Relaxed structures from a DFT study of interstitial H in amorphous Ga-Zn oxide (Ga:Zn = 5:1)

They can include metastable forms and reference structures, such as a clean host or a free molecule. Learned potentials proposed many of the starting structures, and made any amorphous part.

A periodic cell (Ga60HO102Zn12, charge +1), relaxed in HSE06:
175
Lattice="12.8936 0 0 0 12.8936 0 0 0 12.8936" pbc="T T T"
O 9.333 1.058 0.12
O 0.51 4.934 0.138
Ga 7.497 1.211 0.153
O 11.928 2.438 0.161
O 2.108 2.857 0.242
Zn 4.033 7.343 0.23
O 3.758 11.839 0.201
O 3.618 5.493 0.34
O 1.07 0.032 0.443
O 0.264 7.54 0.414
Zn 7.305 7.58 0.439
Ga 5.396 4.969 0.548
Ga 12.283 9.365 0.611
Zn 10.093 12.267 0.832
Ga 2.179 4.554 0.918
O 3.604 9.03 0.887
O 11.571 11.071 0.998
O 10.723 8.336 1.208
O 7.94 9.338 1.18
O 8.609 4.008 1.332
O 11.12 5.794 1.286
O 5.809 6.747 1.309
Ga 5.007 12.478 1.392
Zn 2.269 1.27 1.467
O 0.873 10.131 1.558
Ga 12.843 6.356 1.812
Ga 0.182 11.906 1.796
O 5.657 3.866 1.869
O 7.247 1.45 1.961
Ga 12.117 2.157 1.956
Ga 2.432 9.496 2.221
O 11.556 0.417 2.254
Ga 10.021 4.694 2.256
O 3.932 0.724 2.37
Ga 7.278 3.257 2.353
O 1.466 5.359 2.426
O 8.971 11.935 2.432
O 6.148 11.704 2.59
O 0.92 2.183 2.71
Ga 8.466 10.202 2.749
O 11.194 3.431 2.902
Ga 10.455 7.586 2.954
Ga 5.72 6.785 3.136
Ga 7.642 0.128 3.228
O 1.998 8.027 3.214
O 3.456 10.54 3.277
O 9.5 6.029 3.444
O 12.245 7.291 3.405
Zn 5.298 10.217 3.505
O 1.065 12.37 3.49
Ga 2.483 6.314 3.605
O 9.571 9.019 3.669
O 4.204 5.892 3.787
O 5.967 8.478 3.796
Ga 10.75 0.192 3.896
Ga 4.535 0.618 4.096
O 7.598 3.486 4.131
Ga 0.85 1.128 4.241
O 9.162 1.073 4.166
O 6.38 0.682 4.51
O 7.855 10.674 4.507
O 6.567 6.113 4.608
Ga 0.606 8.082 4.611
O 4.476 2.375 4.697
Zn 11.84 3.334 4.709
O 0.604 9.939 4.741
Zn 2.285 11.09 4.697
O 11.998 1.338 4.911
Zn 8.348 5.292 4.918
O 1.513 6.477 5.116
O 10.88 11.73 5.068
Ga 6.312 2.567 5.154
O 3.691 12.44 5.333
Ga 4.865 5.458 5.538
Ga 9.173 9.406 5.494
Ga 9.205 2.243 5.597
Ga 6.445 8.012 5.577
O 1.776 1.893 5.704
O 10.169 3.808 5.724
Ga 12.069 10.512 5.706
O 12.736 4.297 6.105
O 3.118 4.582 6.139
O 8.201 7.924 6.117
O 10.912 9.112 6.115
Ga 7.188 11.306 6.114
Ga 3.497 2.791 6.195
O 5.957 9.868 6.181
O 5.598 3.969 6.345
Ga 1.407 5.239 6.43
O 7.597 2.431 6.481
O 5.077 7.053 6.501
O 0.384 8.115 6.62
O 3.009 9.845 6.552
Zn 11.231 0.089 6.795
O 8.134 5.275 6.895
O 8.732 10.632 6.914
Ga 11.173 4.69 7.045
O 9.707 1.168 7.064
Ga 3.748 12.768 7.142
O 10.653 6.466 7.157
O 6.878 12.735 7.228
O 12.37 11.423 7.29
Ga 1.167 1.502 7.406
Ga 11.636 8.009 7.428
Ga 4.613 9.887 7.431
Ga 1.875 8.76 7.454
O 4.02 1.649 7.558
Ga 6.904 4.183 7.696
Ga 8.846 6.731 7.742
O 1.972 12.73 7.714
Ga 8.081 1.244 7.92
O 12.379 1.22 8.046
O 2.818 7.351 8.103
O 1.004 5.464 8.181
O 4.671 11.575 8.186
Ga 4.679 6.925 8.34
Ga 0.809 11.567 8.521
O 1.795 2.79 8.55
Ga 8.621 10.012 8.598
O 5.954 5.491 8.75
O 11.498 4.237 8.833
O 8.7 8.231 8.832
O 5.171 8.682 8.778
O 7.304 2.778 8.887
O 1.4 9.877 8.906
Ga 6.363 12.189 8.958
O 11.845 8.445 9.141
Ga 0.472 3.939 9.231
O 7.061 10.547 9.424
O 8.129 0.196 9.498
Zn 3.363 1.949 9.533
O 9.004 5.805 9.513
Ga 2.059 6.29 9.494
O 10.011 10.77 9.629
Ga 12.303 1.002 9.858
O 5.578 0.565 10.049
O 3.86 6.162 10.005
Ga 10.472 5 10.202
O 0.438 12.388 10.19
O 4.726 3.156 10.299
Ga 5.159 4.918 10.339
Ga 6.343 2.23 10.351
Ga 10.955 9.341 10.394
Ga 5.859 9.38 10.379
Ga 9.41 12.307 10.528
O 0.007 2.585 10.581
O 1.158 4.972 10.635
Zn 8.458 7.308 10.621
Ga 0.995 9.298 10.621
O 10.699 0.769 10.704
O 1.399 7.528 10.753
H 4.014 7.664 10.799
O 3.039 0.508 10.942
O 4.962 10.805 11.115
O 11.374 6.25 11.339
O 9.854 3.739 11.389
O 4.416 8.301 11.428
O 7.159 8.668 11.526
O 2.06 10.512 11.531
Ga 4.671 12.64 11.488
O 9.784 8.606 11.61
O 12.349 9.622 11.576
Ga 1.687 12.356 11.689
O 6.207 5.199 11.832
Ga 0.308 6.35 11.761
O 7.238 2.595 11.891
Ga 10.397 2.13 12.007
O 8.92 11.501 12.113
Ga 0.519 3.219 12.212
Zn 8.17 4.41 12.266
Ga 3.684 10.115 12.299
Ga 8.493 9.775 12.352
O 8.653 6.405 12.56
O 5.98 0.195 12.799
Ga 10.406 6.988 12.81

A periodic cell (Ga60HO102Zn12, charge +1), relaxed in r2SCAN:
175
Lattice="12.8936 0 0 0 12.8936 0 0 0 12.8936" pbc="T T T"
O 5.976 0.17 -0.001
O 2.09 3.005 0.027
O 11.939 2.566 0.077
O 9.366 1.111 0.193
Ga 7.513 1.176 0.233
O 0.455 5.055 0.248
O 3.719 11.745 0.216
O 1.032 0.032 0.354
Zn 7.192 7.586 0.351
O 0.19 7.584 0.475
Ga 5.295 5.008 0.641
O 3.559 5.641 0.613
O 3.437 8.73 0.623
Ga 12.248 9.384 0.618
Zn 10.109 12.289 0.814
Ga 2.135 4.579 0.969
O 11.566 11.109 1
Zn 2.18 1.394 1.122
O 10.658 8.408 1.227
O 7.861 9.345 1.158
O 8.532 4.013 1.33
O 11.02 5.896 1.361
O 6.14 6.477 1.439
Ga 4.855 12.52 1.392
O 0.862 10.13 1.544
O 5.49 3.559 1.683
Ga 0.221 11.913 1.745
Ga 12.845 6.319 1.847
H 4.47 2.011 1.902
Ga 12.159 2.233 1.861
O 3.937 1.183 2.008
Ga 2.431 9.312 2.016
O 7.272 1.413 2.095
O 11.642 0.477 2.232
Ga 7.168 3.271 2.311
Ga 9.953 4.687 2.259
O 8.865 11.888 2.303
O 1.008 2.256 2.54
O 1.403 5.227 2.561
Ga 8.519 10.114 2.719
O 11.23 3.483 2.847
Ga 10.481 7.511 2.944
O 5.564 11.952 2.951
Ga 5.776 6.79 3.146
O 1.914 7.919 3.103
O 3.367 10.347 3.182
Ga 8.041 0.256 3.335
O 1.125 12.421 3.436
O 9.493 5.977 3.52
O 12.252 7.2 3.482
Ga 2.533 6.27 3.557
O 4.263 5.83 3.739
O 9.635 8.96 3.669
O 6.006 8.491 3.766
Zn 5.117 10.169 3.846
Ga 11.109 0.337 3.987
Ga 1.051 1.241 4.096
O 7.547 3.551 4.073
O 9.463 1.183 4.192
Ga 5.039 0.236 4.297
O 7.957 10.599 4.454
Zn 2.232 11.08 4.516
Zn 11.918 3.486 4.629
Ga 0.665 8.028 4.616
O 4.805 2.042 4.749
O 6.588 6.128 4.668
O 0.622 9.896 4.727
O 6.888 0.248 4.806
O 12.256 1.531 4.865
Zn 8.362 5.289 4.96
O 11.03 11.836 5.122
O 1.753 6.544 5.198
Ga 6.452 2.706 5.264
O 3.807 12.267 5.343
Ga 4.868 5.465 5.518
Ga 6.474 8.02 5.534
Ga 9.165 9.444 5.473
O 1.944 1.843 5.633
O 10.236 3.822 5.748
Ga 12.114 10.479 5.705
Ga 9.415 2.187 5.756
O 5.911 10.059 5.935
O 3.181 4.461 6.011
Ga 7.234 11.54 5.96
Ga 3.622 2.673 6.137
O 12.794 4.4 6.074
O 10.902 9.137 6.125
O 8.185 7.993 6.177
O 5.62 3.984 6.402
Ga 1.521 5.223 6.432
O 5.04 7.098 6.428
O 7.748 2.448 6.49
O 3.061 9.665 6.511
O 0.42 8.047 6.662
O 8.065 5.343 6.939
O 8.726 10.763 6.859
Ga 11.222 4.768 7.026
Zn 11.098 12.706 7.038
O 10.659 6.52 7.133
Ga 3.743 12.704 7.145
O 9.708 1.056 7.202
Ga 1.138 1.431 7.288
Ga 4.675 9.923 7.308
O 12.322 11.231 7.395
O 6.833 12.773 7.361
Ga 11.651 8.066 7.456
Ga 1.957 8.63 7.493
O 4.061 1.576 7.556
O 1.929 12.634 7.567
Ga 8.867 6.806 7.732
Ga 6.855 4.309 7.832
O 12.361 1.116 7.976
Ga 8.019 1.254 7.988
O 1.15 5.362 8.223
O 4.625 11.523 8.229
Ga 4.766 7.052 8.266
O 2.929 7.263 8.315
O 1.771 2.696 8.471
Ga 8.625 10.092 8.54
Ga 0.856 11.465 8.502
O 5.428 8.732 8.563
O 11.473 4.277 8.802
O 5.732 5.555 8.846
O 8.867 8.321 8.82
O 7.263 2.848 8.908
O 1.486 9.789 8.905
Ga 6.305 12.163 9.043
Ga 0.425 3.838 9.163
O 11.899 8.457 9.182
Zn 3.362 1.895 9.513
O 8.952 5.846 9.481
O 7.116 10.57 9.468
O 8.075 0.31 9.626
Ga 2.066 6.182 9.627
O 10.035 10.849 9.588
Ga 12.299 0.92 9.812
O 5.522 0.588 10.072
O 0.453 12.316 10.135
Ga 10.425 5.031 10.193
O 4.718 3.099 10.264
Ga 5.807 9.373 10.335
Ga 6.354 2.212 10.395
Ga 10.942 9.39 10.379
O 12.879 2.499 10.495
Ga 5.022 4.871 10.465
Ga 9.378 12.331 10.542
Zn 8.461 7.37 10.599
Ga 1.002 9.262 10.627
O 10.709 0.751 10.721
O 0.838 4.874 10.7
O 3.525 5.832 10.653
O 1.375 7.465 10.839
O 3.019 0.516 10.974
O 4.346 8.494 11.111
O 5.064 10.912 11.09
O 9.789 3.747 11.346
O 11.274 6.297 11.36
O 7.141 8.663 11.496
O 2.086 10.485 11.491
Ga 4.659 12.652 11.53
O 9.764 8.678 11.608
O 12.349 9.628 11.575
Ga 1.684 12.289 11.637
Ga 0.174 6.409 11.83
O 7.244 2.551 11.944
O 6.139 5.147 11.899
Ga 10.391 2.153 11.978
Ga 0.485 3.416 12.035
O 8.887 11.543 12.133
Zn 3.534 7.167 12.218
Ga 3.763 9.989 12.175
Zn 8.098 4.435 12.266
Ga 8.427 9.813 12.34
O 8.61 6.418 12.495
Ga 10.315 7.066 12.831

A periodic cell (Ga60HO102Zn12, charge +1), relaxed in HSE06:
175
Lattice="12.8936 0 0 0 12.8936 0 0 0 12.8936" pbc="T T T"
O 5.981 0.186 0.001
O 2.071 3.024 0.015
O 11.932 2.567 0.079
O 9.358 1.108 0.177
Ga 7.512 1.191 0.227
O 0.448 5.065 0.236
O 3.735 11.757 0.211
O 1.045 0.027 0.349
Zn 7.206 7.589 0.369
O 0.187 7.588 0.465
Ga 5.303 5.016 0.649
O 3.568 5.634 0.604
O 3.42 8.742 0.629
Ga 12.241 9.392 0.609
Zn 10.094 12.284 0.812
Ga 2.13 4.597 0.945
O 11.571 11.123 0.975
Zn 2.164 1.418 1.112
O 10.67 8.404 1.217
O 7.889 9.348 1.165
O 8.537 4.022 1.336
O 11.021 5.906 1.368
Ga 4.84 12.571 1.385
O 6.126 6.493 1.45
O 0.841 10.128 1.547
O 5.505 3.567 1.684
Ga 0.217 11.918 1.73
Ga 12.846 6.33 1.836
H 4.469 2.057 1.857
Ga 12.147 2.236 1.863
O 3.932 1.236 1.957
Ga 2.404 9.308 2.014
O 7.291 1.42 2.096
O 11.639 0.482 2.232
Ga 7.177 3.275 2.312
Ga 9.956 4.695 2.263
O 8.885 11.882 2.335
O 0.994 2.258 2.54
O 1.406 5.243 2.533
Ga 8.548 10.106 2.728
O 11.226 3.49 2.844
Ga 10.5 7.508 2.935
O 5.519 11.976 2.943
O 1.918 7.923 3.121
Ga 5.749 6.794 3.154
O 3.336 10.35 3.167
Ga 8.057 0.265 3.335
O 1.109 12.428 3.426
O 9.499 5.988 3.515
O 12.264 7.202 3.474
Ga 2.515 6.266 3.56
O 4.243 5.836 3.749
O 9.682 8.963 3.662
Zn 5.103 10.167 3.75
O 5.957 8.489 3.776
Ga 11.108 0.34 3.982
Ga 1.04 1.243 4.088
O 7.539 3.582 4.066
O 9.469 1.191 4.19
Ga 5.079 0.215 4.345
O 7.94 10.514 4.454
Zn 2.217 11.093 4.499
Zn 11.905 3.483 4.635
Ga 0.666 8.029 4.623
O 6.559 6.142 4.67
O 6.917 0.156 4.799
O 4.835 2.025 4.768
O 0.619 9.893 4.75
O 12.252 1.534 4.852
Zn 8.341 5.347 4.957
O 11.046 11.849 5.123
O 1.735 6.527 5.195
Ga 6.441 2.78 5.267
O 3.817 12.262 5.358
Ga 4.854 5.486 5.527
Ga 6.45 8.064 5.547
Ga 9.17 9.395 5.468
O 1.936 1.825 5.632
Ga 12.104 10.479 5.713
Ga 9.403 2.189 5.755
O 10.242 3.808 5.761
O 3.178 4.443 5.998
O 5.93 10.018 5.984
Ga 7.25 11.488 5.96
Ga 3.61 2.654 6.12
O 12.79 4.403 6.077
O 8.181 7.952 6.146
O 10.911 9.125 6.122
O 5.617 4.017 6.416
Ga 1.521 5.208 6.43
O 5.039 7.103 6.447
O 7.727 2.404 6.457
O 3.068 9.66 6.555
O 0.429 8.038 6.67
O 8.066 5.329 6.947
O 8.734 10.717 6.852
Ga 11.222 4.762 7.027
Zn 11.11 12.726 7.024
O 10.655 6.511 7.132
O 9.71 1.069 7.199
Ga 3.736 12.691 7.154
Ga 1.152 1.419 7.301
Ga 4.68 9.918 7.338
Ga 11.655 8.051 7.446
O 12.319 11.234 7.396
O 6.856 12.737 7.357
O 4.036 1.569 7.546
Ga 1.953 8.63 7.514
O 1.927 12.623 7.574
Ga 8.867 6.791 7.735
Ga 6.844 4.326 7.85
O 12.374 1.106 7.984
Ga 8.017 1.238 7.968
O 1.18 5.343 8.223
O 4.635 11.527 8.233
Ga 4.762 7.055 8.282
O 2.928 7.266 8.333
O 1.761 2.682 8.487
Ga 8.619 10.078 8.541
Ga 0.843 11.465 8.507
O 5.415 8.729 8.597
O 11.484 4.287 8.801
O 8.809 8.304 8.809
O 7.261 2.841 8.882
O 5.729 5.561 8.862
O 1.45 9.785 8.915
Ga 6.315 12.161 9.038
Ga 0.427 3.84 9.165
O 11.856 8.432 9.171
Zn 3.368 1.905 9.517
O 8.963 5.841 9.484
O 7.118 10.57 9.468
O 8.087 0.31 9.615
Ga 2.068 6.177 9.633
O 10.024 10.835 9.59
Ga 12.304 0.924 9.818
O 5.545 0.584 10.074
O 0.467 12.329 10.137
Ga 10.429 5.025 10.191
O 4.736 3.103 10.253
Ga 6.367 2.211 10.378
Ga 5.817 9.378 10.354
Ga 10.948 9.39 10.374
O 12.86 2.51 10.498
Ga 5.02 4.871 10.478
Ga 9.379 12.325 10.536
Zn 8.467 7.371 10.6
Ga 1.02 9.267 10.646
O 10.715 0.741 10.72
O 0.836 4.878 10.696
O 3.527 5.835 10.655
O 1.365 7.466 10.832
O 3.038 0.517 10.975
O 4.366 8.505 11.146
O 5.071 10.915 11.099
O 9.798 3.74 11.342
O 11.272 6.287 11.364
O 7.151 8.67 11.51
O 2.1 10.493 11.493
Ga 4.675 12.652 11.527
O 9.772 8.677 11.603
O 12.355 9.626 11.565
Ga 1.704 12.296 11.634
Ga 0.167 6.416 11.822
O 7.249 2.552 11.929
O 6.137 5.141 11.908
Ga 10.394 2.145 11.971
Ga 0.467 3.426 12.033
O 8.895 11.533 12.124
Zn 3.545 7.174 12.228
Ga 3.772 10 12.19
Zn 8.108 4.434 12.267
Ga 8.441 9.807 12.342
O 8.615 6.425 12.5
Ga 10.319 7.065 12.827

A periodic cell (Ga60HO102Zn12, charge +1), relaxed in r2SCAN:
175
Lattice="12.8936 0 0 0 12.8936 0 0 0 12.8936" pbc="T T T"
O 9.314 0.925 0.125
O 0.506 4.881 0.068
O 3.608 5.621 0.138
Ga 7.488 1.121 0.163
O 11.868 2.361 0.234
O 3.701 11.842 0.169
O 2.124 2.846 0.263
H 8.018 6.644 0.298
Ga 5.44 5.369 0.355
O 0.24 7.508 0.38
O 1.047 0.044 0.471
Ga 12.382 9.338 0.621
Zn 10.064 12.04 0.746
Ga 2.222 4.603 0.779
O 4.047 9.111 0.988
O 11.65 11.002 1.049
O 11.165 5.763 1.241
O 7.679 9.475 1.202
O 8.689 3.954 1.303
O 10.696 8.358 1.26
O 6.055 6.774 1.413
Ga 4.913 12.471 1.405
Zn 2.196 1.298 1.522
O 1.038 10.103 1.527
Zn 5.886 8.704 1.575
O 5.829 4.239 1.813
Ga 12.852 6.359 1.821
Ga 0.241 11.866 1.839
O 7.204 1.429 1.967
Ga 12.011 2.057 2.045
Ga 2.662 9.504 2.166
O 11.547 0.309 2.339
Ga 7.344 3.207 2.287
Ga 10.064 4.712 2.254
O 1.542 5.4 2.317
O 3.874 0.782 2.36
O 9.033 11.847 2.433
O 6.091 11.743 2.581
O 0.837 2.15 2.76
O 11.156 3.409 2.943
Ga 8.11 10.164 2.913
Ga 5.923 5.766 2.951
Ga 10.427 7.687 3.003
O 2.122 8.048 3.171
Ga 7.51 0.069 3.325
O 9.562 6.062 3.449
O 12.262 7.346 3.387
O 3.527 10.56 3.359
Ga 2.596 6.324 3.495
O 1.11 12.35 3.521
O 6.498 8.944 3.573
Ga 10.349 12.656 3.642
O 4.247 5.684 3.82
O 9.46 9.101 3.782
O 7.449 3.644 4.044
Zn 5.305 10.488 3.978
Ga 4.418 0.766 4.105
O 9.105 1.066 4.115
Ga 0.772 1.084 4.296
O 7.774 11.358 4.443
O 6.248 0.855 4.496
O 6.723 6.231 4.48
Ga 0.694 8.072 4.563
O 4.367 2.536 4.684
Zn 11.849 3.263 4.728
O 0.625 9.912 4.734
Zn 2.273 11.099 4.698
Zn 8.451 5.275 4.932
O 1.585 6.443 5.006
O 12.031 1.341 5.104
Ga 6.269 2.653 5.139
O 10.867 11.665 5.055
Ga 6.55 7.966 5.247
O 3.685 12.487 5.332
Ga 9.254 2.152 5.594
Ga 4.703 5.492 5.644
Ga 9.318 9.273 5.636
O 1.772 1.901 5.732
O 10.139 3.785 5.697
Ga 12.11 10.509 5.713
O 5.927 10.03 5.949
O 12.713 4.324 6.07
O 8.181 7.91 6.149
Ga 3.414 2.816 6.231
O 11.032 9.056 6.208
Ga 7.236 11.417 6.155
O 5.636 4.061 6.313
O 3.091 4.633 6.316
O 5.106 7.156 6.342
O 7.621 2.478 6.442
Ga 1.348 5.308 6.399
O 3.031 9.858 6.484
O 0.484 8.022 6.618
Zn 11.338 0.18 6.657
O 8.217 5.275 6.889
O 8.742 10.577 6.853
Ga 11.151 4.657 7.032
O 9.71 1.112 7.071
Ga 3.769 12.817 7.147
O 10.69 6.447 7.182
O 12.451 11.469 7.246
Ga 4.67 9.934 7.306
O 6.901 12.803 7.288
Ga 1.128 1.508 7.421
Ga 1.939 8.773 7.434
Ga 11.767 7.92 7.505
O 4.062 1.698 7.562
Ga 6.965 4.18 7.635
Ga 8.882 6.73 7.766
O 2.008 12.774 7.772
Ga 8.105 1.27 7.954
O 2.874 7.312 8.039
O 12.364 1.229 8.109
O 0.881 5.522 8.142
O 4.694 11.586 8.143
Ga 4.74 6.999 8.249
O 1.79 2.827 8.537
Ga 0.851 11.565 8.537
O 5.963 5.555 8.639
O 5.268 8.726 8.606
Ga 8.663 10.003 8.586
O 11.458 4.191 8.832
O 8.941 8.241 8.827
O 7.348 2.821 8.893
O 1.464 9.862 8.903
Ga 6.362 12.193 9.003
Ga 0.436 3.92 9.236
O 11.99 8.385 9.219
O 7.077 10.535 9.31
Ga 2.05 6.261 9.386
Zn 3.36 1.945 9.521
O 8.142 0.215 9.568
O 8.947 5.785 9.555
O 10.065 10.725 9.62
Ga 12.331 0.947 9.913
O 5.553 0.617 10.008
O 3.839 6.081 9.997
Ga 5.212 4.896 10.209
Ga 10.436 4.957 10.205
O 0.474 12.334 10.228
Ga 6.369 2.233 10.346
O 4.749 3.155 10.254
Ga 5.795 9.394 10.31
Ga 10.944 9.248 10.414
O 0.008 2.567 10.625
O 1.165 5.017 10.559
Zn 8.35 7.295 10.607
Ga 1.046 9.295 10.634
Ga 9.415 12.233 10.553
O 10.725 0.686 10.755
O 1.552 7.501 10.832
O 3.017 0.547 10.949
O 5.111 10.954 11.072
O 4.328 8.591 11.242
O 11.344 6.224 11.322
O 7.148 8.635 11.338
O 9.854 3.661 11.38
Ga 4.659 12.703 11.476
O 12.37 9.56 11.583
O 2.111 10.469 11.587
O 6.303 5.206 11.674
Ga 0.278 6.298 11.714
Zn 3.449 7.067 11.738
O 9.768 8.511 11.658
Ga 1.751 12.309 11.762
O 7.239 2.545 11.918
Ga 10.371 2.043 12.036
O 8.927 11.337 12.103
Zn 8.169 4.29 12.234
Ga 0.471 3.098 12.308
Ga 3.841 10.083 12.257
Ga 8.34 9.619 12.38
O 8.698 6.281 12.6
O 5.911 0.231 12.826
Ga 10.446 7.025 12.83

A periodic cell (Ga60HO102Zn12, charge +1), relaxed in HSE06:
175
Lattice="12.8936 0 0 0 12.8936 0 0 0 12.8936" pbc="T T T"
O 9.31 0.923 0.104
O 0.506 4.884 0.055
O 3.605 5.62 0.133
Ga 7.492 1.137 0.159
O 11.869 2.354 0.235
O 3.719 11.853 0.161
O 2.114 2.86 0.265
H 8.027 6.642 0.292
Ga 5.432 5.369 0.357
O 0.231 7.51 0.374
O 1.065 0.034 0.471
Ga 12.385 9.343 0.62
Ga 2.215 4.615 0.769
Zn 10.065 12.042 0.76
O 4.056 9.137 1.002
O 11.662 11.005 1.05
O 11.169 5.77 1.25
O 7.69 9.486 1.208
O 8.68 3.974 1.313
O 10.707 8.353 1.26
O 6.033 6.772 1.417
Ga 4.919 12.502 1.392
Zn 2.19 1.313 1.521
O 1.043 10.096 1.529
Zn 5.897 8.7 1.581
O 5.823 4.245 1.813
Ga 12.849 6.377 1.823
Ga 0.252 11.861 1.833
O 7.221 1.442 1.961
Ga 12.001 2.055 2.047
Ga 2.665 9.498 2.175
O 11.537 0.312 2.341
Ga 7.339 3.217 2.29
Ga 10.065 4.719 2.256
O 1.535 5.412 2.304
O 3.87 0.791 2.357
O 9.034 11.847 2.448
O 6.079 11.768 2.572
O 0.824 2.145 2.763
O 11.15 3.41 2.936
Ga 5.896 5.767 2.95
Ga 8.119 10.164 2.921
Ga 10.429 7.688 3
O 2.11 8.042 3.169
Ga 7.507 0.075 3.325
O 9.563 6.068 3.446
O 12.261 7.355 3.387
O 3.524 10.527 3.387
Ga 2.578 6.32 3.499
O 1.1 12.35 3.516
O 6.502 8.95 3.576
Ga 10.348 12.665 3.65
O 4.229 5.687 3.824
O 9.463 9.097 3.787
O 7.436 3.655 4.042
Zn 5.318 10.5 3.965
Ga 4.419 0.774 4.098
O 9.099 1.063 4.127
Ga 0.761 1.08 4.293
O 7.74 11.36 4.435
O 6.243 0.874 4.478
O 6.695 6.239 4.472
Ga 0.691 8.078 4.565
O 4.365 2.537 4.684
Zn 11.839 3.263 4.727
Zn 2.267 11.102 4.696
O 0.619 9.911 4.757
Zn 8.424 5.301 4.928
O 1.572 6.446 5.007
O 12.026 1.343 5.094
Ga 6.266 2.659 5.135
O 10.876 11.673 5.055
Ga 6.538 7.972 5.249
O 3.684 12.499 5.324
Ga 9.247 2.155 5.601
Ga 4.696 5.489 5.642
Ga 9.32 9.232 5.641
O 1.76 1.891 5.734
O 10.143 3.774 5.711
Ga 12.099 10.51 5.723
O 5.932 10.007 5.96
O 12.709 4.336 6.061
O 8.177 7.881 6.129
Ga 3.401 2.808 6.216
O 11.035 9.047 6.208
Ga 7.245 11.391 6.157
O 5.633 4.064 6.308
O 3.084 4.624 6.298
O 5.101 7.147 6.348
O 7.612 2.471 6.437
Ga 1.346 5.303 6.392
O 3.033 9.859 6.516
O 0.486 8.021 6.628
Zn 11.339 0.188 6.657
O 8.739 10.539 6.844
O 8.211 5.267 6.892
Ga 11.156 4.653 7.031
O 9.711 1.123 7.075
Ga 3.761 12.811 7.137
O 10.689 6.44 7.186
Ga 4.676 9.931 7.316
O 12.444 11.467 7.253
O 6.926 12.785 7.282
Ga 1.141 1.498 7.43
Ga 1.936 8.773 7.447
Ga 11.768 7.912 7.504
O 4.034 1.693 7.551
Ga 6.957 4.174 7.63
Ga 8.886 6.706 7.776
O 2.004 12.758 7.764
Ga 8.109 1.263 7.952
O 12.378 1.217 8.115
O 0.902 5.507 8.137
O 2.874 7.318 8.055
O 4.708 11.594 8.123
Ga 4.739 7 8.249
O 1.782 2.815 8.55
Ga 0.843 11.565 8.54
O 5.951 5.547 8.638
O 5.255 8.724 8.621
Ga 8.658 9.991 8.586
O 11.469 4.198 8.831
O 8.9 8.227 8.813
O 7.347 2.812 8.881
O 1.436 9.858 8.911
Ga 6.369 12.192 8.992
Ga 0.44 3.921 9.238
O 11.958 8.369 9.217
O 7.072 10.533 9.294
Ga 2.05 6.26 9.386
Zn 3.364 1.954 9.522
O 8.154 0.207 9.561
O 8.961 5.783 9.559
O 10.054 10.712 9.622
Ga 12.341 0.95 9.917
O 5.574 0.612 10.007
O 3.835 6.074 9.998
O 4.762 3.155 10.246
Ga 5.212 4.897 10.212
Ga 10.444 4.95 10.206
O 0.491 12.345 10.229
Ga 6.376 2.232 10.337
Ga 5.801 9.396 10.318
Ga 10.954 9.254 10.42
O 0.008 2.57 10.632
O 1.155 5.03 10.552
Zn 8.368 7.305 10.606
Ga 1.063 9.301 10.649
Ga 9.421 12.23 10.55
O 10.735 0.679 10.751
O 1.552 7.503 10.833
O 3.033 0.547 10.947
O 5.113 10.955 11.069
O 11.343 6.218 11.328
O 4.359 8.59 11.278
O 7.168 8.655 11.334
O 9.865 3.652 11.376
Ga 4.672 12.703 11.469
O 12.381 9.563 11.581
O 2.13 10.474 11.589
O 6.292 5.201 11.681
Ga 0.272 6.302 11.711
Zn 3.446 7.069 11.723
O 9.78 8.513 11.662
Ga 1.772 12.313 11.761
O 7.245 2.548 11.906
Ga 10.38 2.034 12.028
O 8.953 11.331 12.101
Zn 8.182 4.286 12.235
Ga 0.463 3.102 12.313
Ga 3.856 10.09 12.267
Ga 8.353 9.623 12.386
O 8.706 6.284 12.597
O 5.917 0.251 12.818
Ga 10.453 7.023 12.831
